Relaxed structures: amorphous Ge52Si30Hf18 oxide

A learned potential made each cell by melting and quenching, and DFT then relaxed it at 0 K.

A cell of the glass, with its volume free (Ge17Hf6O66Si10), relaxed in r2SCAN+rVV10:
99
Lattice="11.5188 0 0 0 11.5188 0 0 0 11.5188" pbc="T T T"
O 1.024 7.434 0.025
Si 8.538 8.353 0.01
O 10.134 7.912 0.106
O 3.677 3.812 0.19
Si 10.534 4.429 0.26
Hf 5.123 5.237 0.391
Ge 2.775 7.312 0.485
O 2.96 9.017 0.693
O 6.545 4.004 1.088
O 0.417 4.634 1.085
O 3.472 0.163 1.226
O 0.664 1.143 1.174
O 9.257 4.759 1.202
Ge 11.425 8.149 1.267
O 5.647 9.542 1.387
O 5.516 6.857 1.534
O 7.851 8.154 1.451
O 0.081 9.82 1.577
Ge 3.995 10.056 1.637
O 2.62 6.311 1.952
Si 6.326 8.173 2.025
Ge 2.16 1.018 2.078
Ge 7.91 4.143 2.137
Ge 1.056 5.634 2.377
O 11.409 6.97 2.543
O 2.663 2.535 2.695
O 8.547 2.802 3.085
Ge 0.142 10.522 3.214
O 3.677 9.714 3.312
O 1.51 0.048 3.396
O 7.308 5.247 3.381
O 10.096 11.214 3.44
O 6.435 8.311 3.642
O 1.234 4.929 3.966
O 4.664 3.927 4.203
O 0.53 9.148 4.198
O 3.974 0.679 4.32
Hf 3.331 2.484 4.58
Ge 6.214 4.539 4.578
Si 4.029 10.627 4.62
Si 8.483 2.536 4.699
O 8.212 9.928 4.729
Si 6.737 9.332 4.875
Si 9.288 11.133 4.872
O 8.395 0.963 4.972
O 5.582 10.425 5.021
O 7.166 3.265 5.342
O 2.258 7.355 5.277
Ge 1.375 5.875 5.44
O 1.604 2.382 5.488
O 9.797 3.123 5.491
O 5.888 5.894 5.625
Ge 1.623 8.985 5.561
O 2.984 10.082 5.737
O 8.766 6.704 5.883
O 10.363 10.935 6.026
O 11.291 6.104 6.096
O 6.652 8.515 6.292
Ge 7.097 6.874 6.35
O 2.324 4.938 6.58
O 3.804 2.14 6.844
Si 9.922 6.176 6.879
O 0.692 9.019 6.991
Si 10.042 3.243 7.095
Hf 1.687 2.294 7.398
O 9.36 4.73 7.507
O 0.029 3.376 7.577
O 0.969 0.554 7.799
Hf 11.217 10.56 7.815
O 9.28 2.067 7.886
O 5.475 4.074 7.88
O 6.578 1.575 8.043
Ge 5.043 2.381 8.042
O 6.968 6.262 8.038
Ge 2.658 5.578 8.206
O 4.237 6.336 8.237
O 9.875 6.938 8.329
O 9.275 10.641 8.462
Si 5.576 5.502 8.587
O 1.398 6.57 8.796
O 2.622 3.937 8.896
Ge 7.944 2.116 9.02
O 11.418 9.236 9.424
Hf 8.505 5.604 9.486
O 4.355 1.993 9.624
O 7.972 3.732 9.672
Hf 11.397 7.399 9.715
O 6.018 5.397 10.136
Ge 9.177 11.135 10.092
O 1.624 2.005 10.22
O 10.856 0.24 10.344
O 8.132 1.004 10.346
Ge 3.096 2.97 10.35
O 10.345 5.444 10.482
O 8.017 7.255 10.482
O 3.707 6.438 10.903
Ge 0.15 1.571 11.104
O 10.561 2.922 11.191
O 8.525 9.919 11.162

A cell of the glass, with its volume free (Ge17Hf6O66Si10), relaxed in r2SCAN+rVV10:
99
Lattice="11.7564 0 0 0 11.7564 0 0 0 11.7564" pbc="T T T"
O 0.869 0.284 0.412
O 7.655 5.747 0.553
O 5.183 3.06 0.653
Ge 4.805 7.368 0.847
O 8.241 10.612 0.925
O 2.483 2.312 1.107
Si 6.839 11.386 1.14
Si 10.803 7.906 1.177
O 11.118 9.555 1.232
O 3.367 11.5 1.204
Si 2.036 0.715 1.432
O 7.155 1.186 1.466
Ge 0.643 5.282 1.536
O 4.098 8.682 1.689
O 5.339 5.993 1.791
O 9.297 8.066 1.836
Ge 9.466 9.841 1.873
Ge 6.178 2.53 1.995
Si 6.897 5.489 1.975
O 0.047 6.908 1.976
O 2.221 4.857 2.184
Ge 4.224 10.317 2.239
O 7.155 3.924 2.32
O 11.629 3.898 2.321
O 5.909 10.766 2.362
O 1.524 1.042 2.904
Hf 1.568 3.104 3.066
O 7.478 6.438 3.112
O 9.509 10.689 3.384
O 5.359 2.069 3.457
O 3.238 10.3 3.652
O 5.383 4.819 4.254
O 8.308 8.394 4.489
O 3.023 3.201 4.589
Si 7.728 6.916 4.616
O 3.847 7.574 4.58
O 0.473 2.801 4.899
Ge 8.99 9.924 4.861
Ge 3.358 9.217 5.027
Ge 4.897 6.26 5.1
Hf 5.155 3.037 5.156
O 8.692 5.787 5.254
O 9.804 1.468 5.487
O 6.385 7.053 5.534
O 1.73 9.166 5.693
O 7.925 10.999 5.662
Si 10.938 2.521 5.873
O 7.374 3.192 5.925
O 10.361 9.543 5.851
O 5.954 1.048 5.995
O 4.337 10.173 6.089
Hf 7.968 1.09 6.271
Hf 2.113 2.687 6.314
O 10.238 3.897 6.307
Ge 8.572 4.446 6.328
O 4.262 5.277 6.442
O 4.022 2.3 6.745
O 1.908 6.831 6.753
Hf 4.368 0.203 6.902
O 2.142 0.581 6.953
Si 1.487 8.357 7.077
O 0.146 2.048 7.199
O 9.21 7.365 7.44
Ge 10.157 8.819 7.416
Ge 2.893 5.627 7.495
O 1.963 4.176 7.551
O 0.026 8.351 7.745
O 11.276 11.365 7.711
Si 0.755 0.63 7.834
O 8.328 4.844 8.024
O 8.605 0.816 8.117
O 2.408 9.046 8.237
O 9.313 9.8 8.613
Ge 9.151 6.211 8.748
O 4.889 11.462 8.666
Ge 9.79 11.47 8.74
O 3.614 6.301 8.909
O 10.769 5.864 9.339
O 1.187 0.713 9.395
Ge 1.868 8.882 9.906
O 8.102 6.861 9.965
O 1.256 7.249 10.085
O 10.348 0.174 10.348
O 0.449 9.857 10.269
O 5.843 5.454 10.395
Ge 4.096 5.588 10.411
Hf 4.348 11.25 10.516
O 3.286 4.052 10.567
Si 11.682 6.434 10.566
Ge 0.289 11.545 10.629
O 3.663 1.303 10.661
O 3.19 9.646 10.737
Si 6.976 6.466 11.027
O 10.716 7.434 11.396
O 0.431 5.226 11.531
O 5.976 11.193 11.548
Ge 3.685 2.733 11.613
O 3.522 6.721 11.611
O 6.162 7.804 11.551

A cell of the glass, with its volume free (Ge18Hf6O68Si10), relaxed in r2SCAN+rVV10:
102
Lattice="11.6258 0 0 0 11.6258 0 0 0 11.6258" pbc="T T T"
Ge 6.869 6.602 0.137
O 0.566 1.91 0.436
Ge 1.164 3.573 0.359
O 4.027 8.168 0.398
Ge 3.856 2.267 0.581
O 10.428 9.334 0.625
O 6.317 9.82 0.627
O 1.267 10.883 0.606
Hf 8.246 9.905 0.929
O 2.752 3.514 1.129
O 0.21 4.873 1.088
O 5.535 6.084 1.127
O 8.106 7.409 1.172
O 9.047 3.98 1.329
O 8.23 0.133 1.532
Si 4.33 7.087 1.582
Ge 0.197 9.907 1.574
Hf 1.04 6.673 1.731
O 4.422 1.199 1.821
O 2.949 6.352 1.937
O 0.8 8.526 2.387
O 10.62 2.189 2.504
Si 9.372 3.188 2.707
O 10.961 10.919 2.731
Si 8.633 7.422 2.761
O 1.556 0.88 2.935
O 10.169 6.788 2.856
O 4.879 7.824 2.932
O 8.595 9.064 2.947
Si 7.881 0.751 2.996
O 8.02 2.374 3.022
O 3.015 9.922 3.004
Ge 11.443 0.894 3.29
O 6.391 0.334 3.478
Ge 4.944 1.275 3.468
O 0.845 5.662 3.734
O 7.67 6.527 3.723
O 9.765 4.226 3.874
Ge 2.437 11.313 3.9
O 5.201 2.896 4.017
Ge 3.761 8.655 3.974
O 8.886 0.148 4.08
Ge 10.714 5.651 4.137
O 3.783 0.565 4.557
O 3.4 4.621 4.642
O 2.701 7.506 4.781
Ge 2.222 5.842 4.934
O 11.411 1.086 5.035
Hf 8.841 9.997 4.988
O 1.367 10.607 5.09
O 4.589 9.593 5.165
Si 4.525 3.639 5.288
O 8.993 8.054 5.418
Ge 7.667 6.969 5.463
O 10.569 5.914 5.807
O 5.706 4.545 5.93
O 6.114 7.626 5.911
O 7.109 10.091 5.944
Si 0.132 11.341 5.88
O 10.444 10.439 5.997
Si 5.782 9.206 6.191
O 3.959 2.573 6.354
O 1.567 5.503 6.497
O 7.971 5.802 6.726
O 0.166 8.096 6.931
Ge 0.115 6.301 7.13
O 0.718 0.044 7.332
Ge 6.724 4.74 7.31
O 5.143 9.334 7.668
Ge 3.791 1.662 7.837
O 3.713 11.543 7.825
O 7.818 3.46 7.948
O 10.829 5.205 8.257
O 2.223 2.245 8.369
O 10.901 2.2 8.377
Ge 0.955 8.569 8.45
O 2.539 9.257 8.38
Ge 0.765 1.291 8.52
Si 3.943 10.072 8.465
O 5.229 2.02 8.743
Hf 9.695 3.635 8.7
O 5.808 4.915 8.783
O 1.05 6.814 8.835
O 11.484 9.447 9.501
Hf 6.262 3.264 9.803
O 0.754 0.366 9.973
O 4.481 10.086 10.011
O 1.168 4.163 10.349
Hf 0.039 5.861 10.34
O 10.002 7.114 10.333
O 8.217 2.818 10.46
O 6.327 7.688 10.512
Ge 10.168 8.822 10.493
O 10.042 4.434 10.551
O 8.659 9.702 10.59
O 7.493 5.097 11.114
Ge 5.268 9.02 11.128
O 2.95 1.132 11.201
Si 1.402 0.656 11.418
O 5.19 3.034 11.405
Si 8.726 4.049 11.41
O 0.887 7.198 11.509

A cell of the glass, with its volume free (Ge17Hf6O66Si10), relaxed in r2SCAN+rVV10:
99
Lattice="11.6317 0 0 0 11.6317 0 0 0 11.6317" pbc="T T T"
O 8.782 7.849 0.023
Ge 10.492 2.311 0.135
O 6.889 5.644 0.113
Ge 1.308 7.229 0.067
Ge 8.557 6.118 0.298
Ge 5.827 11.019 0.314
O 5.873 9.246 0.532
O 4.334 5.365 0.907
O 2.467 3.564 1.153
Si 5.815 5.583 1.302
Ge 2.494 8.875 1.602
O 10.75 2.997 1.722
O 1.216 7.667 1.835
O 9.034 5.833 1.929
O 2.198 10.551 1.88
O 5.836 11.494 1.981
Ge 5.569 8.57 2.107
O 6.167 6.91 2.27
O 6.494 4.453 2.393
O 3.088 1.356 2.469
O 0.491 0.697 2.639
Si 2.789 2.975 2.572
O 3.907 8.536 2.585
Si 2.026 0.197 2.822
Ge 0.001 2.323 3.079
O 4.05 3.566 3.488
O 6.415 9.312 3.521
O 1.464 3.166 3.55
Ge 5.747 3.395 3.641
Hf 8.022 5.54 3.563
O 6.603 1.927 3.701
Hf 6.671 11.593 3.767
O 2.254 11.531 4.422
O 10.626 2.147 4.484
O 9.458 4.792 4.557
O 7.815 7.151 4.647
O 8.449 11.145 4.632
O 6.606 4.393 4.904
Ge 6.56 8.252 5
O 1.151 9.067 5.017
O 5.412 11.418 5.225
O 5.005 7.562 5.435
O 0.298 6.383 5.548
Ge 1.263 10.713 5.562
O 11.281 11.514 5.673
Ge 9.459 11.23 6.024
Ge 10.994 1.858 6.199
Hf 10.409 5.32 6.18
Ge 1.063 7.767 6.207
O 6.97 9.3 6.325
O 11.314 3.546 6.615
Ge 6.844 4.155 6.686
Ge 5.783 10.564 6.7
O 9.442 1.194 6.776
O 6.5 2.465 6.936
O 2.602 7.39 6.882
O 9.481 7.119 6.96
Ge 4.218 8.007 6.975
O 9.487 9.872 7.105
O 8.456 4.646 7.212
O 4.336 9.753 7.229
O 1.941 10.907 7.154
O 5.55 5.071 7.356
O 0.076 8.488 7.488
Si 10.101 8.474 7.617
O 0.498 1.634 7.737
O 6.749 11.589 7.723
Si 6.285 1.46 8.192
O 10.87 5.302 8.281
O 4.875 7.367 8.42
Ge 1.297 0.207 8.474
O 4.743 1.297 8.627
Hf 0.354 3.64 8.731
Si 5.516 5.915 8.787
Hf 8.976 5.988 8.8
O 7.081 6.221 9.095
O 9.621 8.136 9.186
O 2.125 3.858 9.28
O 0.066 10.928 9.296
O 7.205 1.93 9.44
O 9.367 0.451 9.717
O 2.418 0.724 9.654
O 4.676 5.155 9.874
Si 3.947 1.14 10.062
O 11.088 3.101 10.358
Si 10.628 11.351 10.437
Si 8.116 1.129 10.511
O 9.403 5.375 10.623
Si 10.024 8.427 10.808
O 4.056 2.471 10.898
O 4.53 11.471 10.895
Hf 3.224 4.339 11.019
O 11.408 7.675 10.982
O 1.697 5.709 11.1
O 10.11 9.988 11.109
O 7.31 11.547 11.211
O 2.565 8.521 11.494
O 11.186 0.691 11.603
O 8.732 2.146 11.625

A cell of the glass, with its volume free (Ge17Hf6O66Si10), relaxed in r2SCAN+rVV10:
99
Lattice="11.2749 0 0 0 11.2749 0 0 0 11.2749" pbc="T T T"
O 0.449 4.436 0.189
Ge 9.716 1.211 0.423
O 2.429 2.706 0.386
O 0.019 1.852 0.56
Si 0.977 3.13 0.935
O 9.677 6.087 1.16
O 4.714 3.71 1.272
O 8.497 9.489 1.408
Ge 6.796 9.664 1.49
Ge 4.186 8.435 1.616
O 11.199 9.814 1.632
O 3.759 10.115 1.911
O 9.143 0.872 2.026
O 3.271 7.041 2.031
O 5.885 8.228 1.989
O 0.571 6.908 2.22
O 6.201 11.092 2.282
O 1.051 3.361 2.539
O 4.238 1.47 2.557
Si 5.024 2.91 2.615
Si 10.292 6.419 2.59
Ge 9.799 9.341 2.58
O 6.663 2.659 2.651
Si 4.64 11.203 2.796
Ge 1.979 7.067 3.234
O 9.634 7.766 3.272
Si 9.492 0.728 3.614
O 10.312 5.23 3.668
O 4.728 3.789 3.947
O 9.909 10.477 3.895
O 2.371 8.586 3.989
O 10.421 1.888 4.166
Hf 0.06 3.64 4.177
Ge 7.253 2.476 4.267
O 1.962 5.706 4.294
O 7.562 6.344 4.319
O 7.075 9.434 4.314
O 8.046 0.871 4.437
O 4.651 10.843 4.377
O 8.353 3.704 4.803
O 1.819 0.048 4.879
Ge 7.519 7.954 5.069
Ge 1.673 9.616 5.229
O 6.028 1.957 5.394
O 3.222 2.075 5.417
O 0.108 8.903 5.461
Hf 6.348 11.013 5.51
Ge 7.691 5.146 5.583
Ge 4.477 3.266 5.655
O 0.916 4.097 5.892
Si 2.063 5.244 5.885
Ge 3.17 0.449 6.088
O 8.949 8.09 6.05
O 3.538 4.715 6.204
O 6.172 4.56 6.287
O 6.338 7.45 6.347
O 2.779 9.851 6.612
O 4.864 0.226 6.807
O 1.731 6.52 6.831
Ge 10.379 8.709 6.906
O 8.708 5.349 6.963
O 6.954 9.972 7.093
O 4.816 2.919 7.521
O 10.589 7.057 7.713
Ge 6.823 8.367 7.764
O 9.498 9.969 7.815
O 2.79 0.818 7.898
Ge 5.835 4.272 8.038
O 0.678 8.866 7.999
Si 9.176 6.318 8.171
Si 1.324 7.34 8.182
O 0.52 0.196 8.415
O 9.239 1.527 8.39
O 8.058 7.435 8.603
O 2.816 8.083 8.618
Hf 2.127 10.254 8.645
Ge 10.136 0.057 8.68
Hf 4.63 1.208 8.721
O 5.088 5.663 8.721
O 7.262 3.699 8.885
O 6.581 0.925 9.041
O 5.541 8.371 8.997
Ge 7.825 2.081 9.309
O 9.6 5.466 9.463
O 1.373 6.38 9.524
O 4.128 10.573 9.598
Hf 3.679 6.613 9.718
O 4.474 2.645 10.106
Si 5.084 9.396 10.161
O 1.548 10.007 10.577
O 10.032 11.013 10.589
O 10.675 8.097 10.665
O 3.41 5.053 10.824
Hf 10.862 6.069 10.813
O 8.438 2.125 10.966
O 4.18 8.256 11.058
O 6.287 9.913 11.08
Si 3.756 3.528 11.249
Ge 11.269 9.616 11.165

A cell of the glass, with its volume free (Ge18Hf6O68Si10), relaxed in r2SCAN+rVV10:
102
Lattice="11.5015 0 0 0 11.5015 0 0 0 11.5015" pbc="T T T"
O 6.218 1.195 0.124
O 10.653 3.925 0.124
O 9.843 8.936 0.07
Si 7.063 11.327 0.077
O 8.016 5.035 0.204
O 5.645 7.191 0.191
O 6.04 10.085 0.401
Ge 4.284 10.142 0.492
Hf 3.347 4.527 0.756
O 3.667 0.148 1.036
O 5.491 3.831 1.032
O 10.928 6.477 0.96
O 1.427 4.796 1.071
O 8.289 11.399 1.132
Si 11.318 4.926 1.231
Hf 4.786 1.78 1.337
O 10.812 1.492 1.547
Ge 7.155 4.204 1.47
Ge 10.048 7.887 1.46
O 3.829 8.88 1.626
Ge 4.945 7.56 1.721
O 8.085 2.806 1.971
O 8.518 7.483 2.143
O 3.888 6.122 2.195
O 3.32 3.035 2.261
Hf 9.04 1.149 2.425
O 10.979 8.783 2.644
O 10.725 4.53 2.716
O 6.944 5.412 2.719
O 6.056 7.827 3.01
O 5.639 1.441 3.077
Si 7.409 6.9 3.173
O 2.293 7.766 3.742
O 10.889 11.36 3.718
O 1.95 4.857 3.849
Ge 3.043 6.213 3.807
Ge 2.702 3.247 3.858
O 7.975 0.484 3.972
O 1.675 1.872 4.05
Si 10.203 3.984 4.134
Ge 10.678 9.631 4.135
O 10.364 2.328 4.225
Si 6.555 1.121 4.36
O 8.622 4.218 4.366
Ge 0.169 1.179 4.624
O 7.841 7.021 4.711
O 4.164 3.425 4.81
O 9.152 9.444 4.884
O 4.177 6.06 5.127
Ge 2.024 8.842 5.101
O 2.696 10.444 5.096
O 5.639 0.133 5.298
O 6.878 2.408 5.289
O 11.003 4.669 5.343
O 0.307 9.014 5.326
Si 7.579 3.823 5.549
Si 4.738 4.643 5.731
O 6.33 4.84 5.719
O 5.752 8.68 5.979
Hf 8.099 8.392 6.115
O 0.594 0.663 6.216
O 2.762 8.003 6.472
Ge 5.978 10.47 6.494
O 1.732 3.823 6.556
Hf 2.418 0.003 6.766
O 3.318 1.747 6.943
O 8.436 3.861 6.91
Ge 0.118 4.361 6.939
Ge 4.309 8.5 7.066
O 7.531 10.135 7.127
O 4.201 4.306 7.24
O 9.256 7.531 7.398
O 4.402 10.318 7.375
Si 2.969 3.236 7.451
O 0.12 5.877 7.767
O 8.744 1.174 7.928
O 10.868 3.115 7.916
Ge 9.14 2.863 8.148
O 1.809 10.224 8.146
O 4.759 7.59 8.419
Ge 10.373 6.83 8.532
O 2.486 3.199 8.983
O 10.109 10.34 9.043
Ge 9.077 0.202 9.356
O 6.795 5.517 9.428
O 11.411 7.934 9.394
O 2.845 0.665 9.596
O 8.449 3.478 9.613
O 9.425 5.95 9.692
Ge 2.225 10.519 9.806
Hf 5.183 6.454 9.943
Si 8.18 5 10.096
O 7.627 11.086 10.069
Si 2.464 2.126 10.196
O 9.915 1.396 10.333
Ge 10.917 9.364 10.253
O 3.591 9.623 10.444
O 3.684 5.435 10.565
O 0.836 10.222 10.843
O 1.03 1.998 10.856
O 3.52 2.692 11.282
Ge 10.946 2.193 11.487
